Relaxed structures: amorphous Co74B17C9

A learned potential made each cell by melting and quenching, and DFT then relaxed it at 0 K.

A cell of the glass, with its volume free (B17C9Co73), relaxed in r2SCAN:
99
Lattice="9.7724 0 0 0 9.7724 0 0 0 9.7724" pbc="T T T"
Co 1.416 4.224 0.049
Co 0.877 7.449 0.116
Co 3.53 3.004 0.159
Co 6.862 2.662 0.417
Co 5.012 1.064 0.608
Co 2.821 6.223 0.57
Co 2.644 0.361 0.76
Co 6.347 8.344 0.818
Co 9.046 3.661 1.076
Co 7.26 5.244 1.24
C 9.232 1.731 1.258
Co 4.042 8.311 1.317
C 8.121 8.887 1.307
Co 1.287 2.2 1.443
Co 0.143 9.657 1.454
Co 7.623 0.876 1.637
Co 8.571 7.125 1.581
Co 5.099 6.218 1.703
Co 5.131 3.698 1.76
Co 0.71 5.841 1.867
Co 2.839 4.333 2.126
B 5.925 1.813 2.28
B 0.842 3.97 2.275
Co 3.588 1.947 2.446
C 3.198 6.248 2.535
Co 1.875 7.899 2.604
Co 7.31 3.21 2.748
C 5.767 8.005 2.651
C 6.218 4.885 2.84
B 3.32 9.413 2.788
Co 5.242 0.031 2.939
Co 7.714 8.782 3.177
Co 1.8 0.695 3.326
Co 9.322 1.87 3.268
Co 6.753 6.647 3.551
Co 4.199 7.516 3.634
Co 9.185 4.363 3.732
Co 9.474 6.991 3.723
Co 1.536 3.07 3.833
Co 4.543 5.141 3.811
Co 5.248 2.759 3.966
Co 1.985 5.644 4.011
Co 0.098 9.244 3.987
B 3.336 3.664 4.117
Co 7.108 1.114 4.159
C 8.27 5.808 4.561
B 7.964 2.836 4.689
Co 6.738 4.587 4.662
B 5.219 0.9 4.847
Co 3.611 9.391 4.911
Co 6.104 8.669 4.952
B 8.075 9.397 5.132
Co 3.354 1.928 5.192
B 5.517 6.487 5.22
Co 1.712 7.806 5.216
B 0.103 3.373 5.358
Co 0.979 1.519 5.48
B 4.316 3.95 5.632
Co 0.014 5.564 5.771
Co 3.685 5.986 5.92
Co 2.063 4.112 6.022
Co 6.082 2.54 6.113
C 1.807 6.063 6.051
Co 7.431 6.479 6.118
Co 0.053 9.211 6.245
Co 8.379 1.433 6.387
Co 8.05 3.924 6.407
C 3.672 8.704 6.687
Co 4.929 0.523 6.801
Co 5.197 7.611 6.934
Co 7.443 8.797 6.946
Co 5.679 4.931 6.961
Co 2.44 0.305 7.052
Co 3.543 2.734 7.295
B 0.453 1.153 7.436
Co 0.186 3.277 7.488
B 8.793 5.473 7.524
Co 9.532 7.421 7.637
Co 2.633 7.494 7.735
B 7.451 2.491 7.794
B 8.867 0.07 7.928
Co 1.183 5.592 7.892
C 2.003 3.724 7.996
Co 3.502 5.012 8.236
Co 5.467 2.617 8.407
Co 7.093 6.541 8.528
Co 6.772 0.641 8.629
B 6.221 8.418 8.559
B 3.718 1.253 8.674
Co 7.695 4.192 8.732
Co 4.284 9.13 8.736
Co 1.762 1.945 8.785
Co 0.938 9.42 8.771
Co 8.985 1.721 9.116
Co 4.763 6.853 9.156
Co 8.34 8.561 9.284
Co 5.511 4.709 9.462
Co 9.18 5.748 9.544
B 2.721 8.22 9.614

A cell of the glass, with its volume free (B17C9Co75), relaxed in r2SCAN:
101
Lattice="9.8299 0 0 0 9.8299 0 0 0 9.8299" pbc="T T T"
Co 7.855 0 0.3
B 5.93 2.567 0.327
Co 4.123 4.016 0.267
B 6.243 8.646 0.272
Co 4.117 1.577 0.476
Co 6.01 6.676 0.662
B 7.848 7.735 0.654
Co 6.908 4.444 0.772
Co 4.369 8.724 0.823
B 1.096 8.828 0.773
Co 0.096 3.965 0.984
Co 7.816 2.297 1.108
Co 3.575 6.342 1.09
Co 0.819 6.42 1.096
Co 0.157 0.919 1.254
B 2.118 4.645 1.341
Co 2.425 0.383 1.482
Co 5.938 0.743 1.765
Co 9.375 8.456 1.945
Co 1.955 2.734 2.086
Co 8.323 6.245 2.119
Co 5.534 3.15 2.237
B 4.97 7.347 2.321
Co 2.206 8.066 2.298
Co 6.714 8.394 2.293
B 2.191 5.988 2.596
Co 3.576 4.437 2.744
Co 5.9 5.547 2.834
Co 8.212 0.48 2.887
Co 8.045 4.034 2.886
Co 3.761 1.67 3.028
B 6.967 2.105 3.129
Co 9.656 2.404 3.052
Co 0.808 4.639 3.131
Co 4.334 9.09 3.252
C 2.649 0.07 3.423
Co 0.574 6.967 3.551
Co 0.828 0.125 3.697
Co 3.677 6.704 3.713
Co 8.317 7.939 3.957
B 6.481 3.825 4.067
B 3.609 3.243 4.276
Co 5.894 7.437 4.437
Co 6.43 0.059 4.473
Co 7.621 5.685 4.598
Co 5.443 2.191 4.652
Co 1.755 2.403 4.676
C 9.819 1.594 4.821
Co 7.918 2.384 4.839
Co 4.84 4.908 4.89
Co 2.275 8.339 4.901
Co 2.368 4.897 4.977
B 0.241 8.433 5.119
Co 9.582 4.112 5.163
B 4.303 8.509 5.164
Co 3.6 0.602 5.305
Co 8.855 0.086 5.356
Co 0.109 6.42 5.711
Co 3.897 6.798 6.077
Co 3.861 2.989 6.184
Co 7.971 7.773 6.226
Co 1.348 0.475 6.257
Co 6.276 3.787 6.287
C 7.325 9.539 6.273
C 1.041 4.841 6.352
C 8.145 3.465 6.466
Co 6.039 6.349 6.568
Co 5.591 8.893 6.605
Co 9.543 2.191 6.686
B 4.858 1.218 6.761
Co 6.779 1.359 6.864
Co 8.075 5.357 6.924
Co 1.877 3.404 7.228
Co 2.012 6.257 7.19
Co 0.722 8.22 7.175
Co 3.137 8.809 7.241
Co 4.034 4.921 7.695
C 1.126 1.717 7.842
B 9.007 6.95 7.778
Co 8.624 9.799 7.813
Co 3.15 1.34 7.858
Co 9.817 4.41 8.201
Co 5.218 2.616 8.297
Co 7.583 3.245 8.266
C 3.389 3.225 8.47
Co 6.213 5.206 8.532
Co 4.659 7.382 8.49
Co 7.154 7.786 8.49
Co 5.455 0.156 8.773
B 0.611 6.46 8.797
Co 1.297 0.166 8.918
B 7.105 1.448 8.939
Co 9.397 1.958 9.122
Co 2.043 5.046 9.225
B 3.312 9.634 9.221
Co 2.251 7.762 9.311
Co 9.513 8.169 9.37
C 4.64 5.726 9.476
Co 8.49 5.936 9.529
Co 1.894 2.564 9.613
C 8.542 3.954 9.641

A cell of the glass, with its volume free (B17C9Co73), relaxed in r2SCAN:
99
Lattice="9.7634 0 0 0 9.7634 0 0 0 9.7634" pbc="T T T"
Co 9.36 8.318 0.048
Co 9.147 5.714 0.159
Co 3.087 0.806 0.346
Co 8.692 1.072 0.309
Co 2.82 3.231 0.517
Co 6.935 9.238 0.508
Co 3.869 5.583 0.723
B 3.233 7.739 0.75
Co 5.178 3.41 0.874
Co 1.483 6.593 0.944
B 5.211 0.555 1.03
Co 0.985 1.675 1.23
Co 7.621 7.035 1.157
Co 5.254 7.539 1.341
B 8.74 2.76 1.511
Co 0.493 4.115 1.478
B 8.187 4.56 1.512
Co 1.308 8.985 1.555
B 2.342 4.819 1.706
Co 6.842 1.734 1.795
B 9.686 7.376 1.856
C 2.482 0.979 2.188
Co 6.312 5.133 2.214
Co 3.628 9.203 2.236
Co 4.268 1.747 2.436
Co 8.504 8.862 2.568
Co 3.079 6.902 2.67
Co 5.947 9.511 2.835
Co 9.161 1.498 2.944
B 5.577 3.262 2.869
Co 3.903 4.447 2.923
B 4.892 6.217 2.914
Co 8.801 5.839 2.994
Co 2.079 2.768 3.089
Co 7.687 3.515 3.234
Co 1.399 5.427 3.335
C 7.515 0.794 3.38
Co 6.733 7.26 3.412
B 4.735 7.93 3.411
Co 1.581 0.343 3.742
Co 0.659 7.688 3.812
Co 0.083 3.741 4.054
B 7.203 5.353 4.074
Co 6.096 1.859 4.208
B 3.994 2.809 4.201
C 8.597 7.856 4.28
Co 3.056 8.33 4.498
B 0.526 1.851 4.583
Co 5.694 4.219 4.706
Co 7.536 9.315 4.773
Co 4.241 0.584 4.863
Co 4.242 6.263 4.851
B 2.209 6.568 4.9
Co 2.668 4.335 5.129
Co 8.321 1.818 5.188
Co 5.503 8.324 5.277
Co 2.358 2.023 5.405
Co 7.575 6.698 5.548
B 2.395 0.025 5.644
Co 8.031 4.291 5.576
C 6.72 2.846 5.709
Co 0.504 5.815 5.719
Co 4.534 2.66 6.209
Co 9.134 8.205 6.203
C 8.323 0.295 6.305
Co 0.498 0.637 6.319
Co 0.433 3.201 6.272
B 4.35 4.725 6.296
Co 1.592 8.088 6.376
Co 6.354 1.053 6.629
Co 3.846 8.367 6.847
Co 5.636 6.181 6.875
C 7.463 5.442 7.039
Co 2.771 5.951 7.008
C 1.167 4.775 7.19
Co 6.457 3.83 7.31
Co 2.917 0.729 7.477
Co 2.515 3.284 7.503
Co 6.291 8.561 7.472
Co 8.506 2.113 7.666
Co 9.075 4.706 7.799
Co 0.592 6.922 8.148
Co 7.919 6.953 8.135
Co 8.308 9.534 8.088
Co 4.334 4.552 8.41
Co 4.412 2.154 8.608
Co 4.541 7.067 8.691
Co 0.811 0.471 8.777
C 2.202 1.96 8.887
Co 2.34 8.488 8.883
Co 0.476 2.872 9.033
C 5.989 3.432 9.007
B 2.685 6.549 9.048
Co 4.766 9.383 9.004
Co 6.522 1.449 9.051
Co 1.613 4.921 9.054
B 6.375 7.571 9.343
Co 6.338 5.459 9.512
Co 7.8 3.472 9.652

A cell of the glass, with its volume free (B17C9Co75), relaxed in r2SCAN:
101
Lattice="9.8369 0 0 0 9.8369 0 0 0 9.8369" pbc="T T T"
Co 5.661 4.02 0.206
C 1.826 6.65 0.233
Co 7.254 9.407 0.317
B 9.31 0.082 0.57
Co 7.483 6.947 0.619
B 8.535 5.235 0.683
Co 9.59 2.233 0.768
Co 4.769 6.588 0.881
B 7.959 3.591 0.977
C 5.999 8.061 1.074
Co 0.088 6.661 1.172
B 8.909 8.367 1.393
Co 1.29 0.384 1.625
Co 2.442 7.972 1.599
Co 3.59 0.511 1.746
Co 4.147 2.74 1.707
B 6.272 2.85 1.672
Co 1.853 3.19 1.715
Co 2.197 5.545 1.802
Co 6.087 0.873 2.028
Co 6.918 4.794 2.17
Co 9.634 4.408 2.417
Co 4.51 4.837 2.432
Co 4.73 8.536 2.382
Co 8.859 0.315 2.556
Co 7.172 8.468 2.555
Co 7.949 2.516 2.732
B 3.824 6.735 2.818
C 0.644 6.147 2.876
Co 8.223 6.438 3.019
Co 0.445 2.068 3.287
Co 0.115 8.043 3.336
Co 2.707 1.851 3.53
Co 5.804 6.636 3.489
Co 2.281 9.241 3.646
Co 5.718 2.966 3.73
C 3.812 3.488 3.656
Co 1.97 4.143 3.919
Co 2.183 6.682 3.89
Co 4.658 0.643 4.022
B 5.767 8.729 4.062
Co 7.074 0.56 4.157
Co 7.905 4.399 4.3
B 0.017 3.676 4.492
Co 0.129 5.751 4.648
Co 4.121 5.297 4.756
C 7.027 6.058 4.757
Co 3.964 7.958 4.755
Co 7.554 8.048 4.861
Co 8.618 2.098 5.022
Co 0.179 9.831 4.961
B 9.477 7.634 5.385
Co 3.845 2.9 5.524
Co 2.921 0.505 5.588
Co 1.304 2.308 5.67
Co 5.955 1.774 5.879
Co 6.236 4.247 5.926
Co 1.632 7.768 5.888
Co 5.686 6.745 6.029
Co 5.58 9.293 6.007
Co 2.034 5.164 6.088
Co 7.956 0.059 6.309
Co 8.092 6.141 6.31
B 3.464 6.634 6.351
Co 9.422 4.137 6.453
B 9.618 1.304 6.649
B 0.287 6.223 6.692
C 7.671 4.304 7.201
Co 4.297 4.772 7.248
Co 7.903 2.319 7.252
Co 9.517 8.251 7.265
Co 3.395 8.771 7.282
Co 1.422 0.466 7.498
Co 3.911 1.332 7.604
Co 2.458 3.383 7.591
C 1.535 8.444 7.71
C 5.311 8.529 7.697
B 0.85 4.776 7.796
Co 5.825 2.994 7.919
Co 7.116 7.971 7.925
Co 6.33 0.497 8.059
Co 1.888 6.561 8.15
Co 0.374 2.572 8.195
Co 6.593 5.527 8.189
Co 4.444 6.922 8.175
Co 8.836 0.491 8.518
Co 9.109 6.251 8.636
B 4.042 3.062 8.86
Co 8.435 3.961 8.914
C 4.964 5.491 9.117
B 8.675 8.205 9.297
B 0.827 0.824 9.462
Co 0.811 8.473 9.5
Co 2.808 9.738 9.508
Co 2.368 2.166 9.637
B 3.134 7.579 9.562
Co 4.94 8.866 9.556
Co 3.324 4.669 9.711
Co 4.928 1.473 9.765
Co 7.266 1.958 9.817
Co 0.844 4.604 9.77
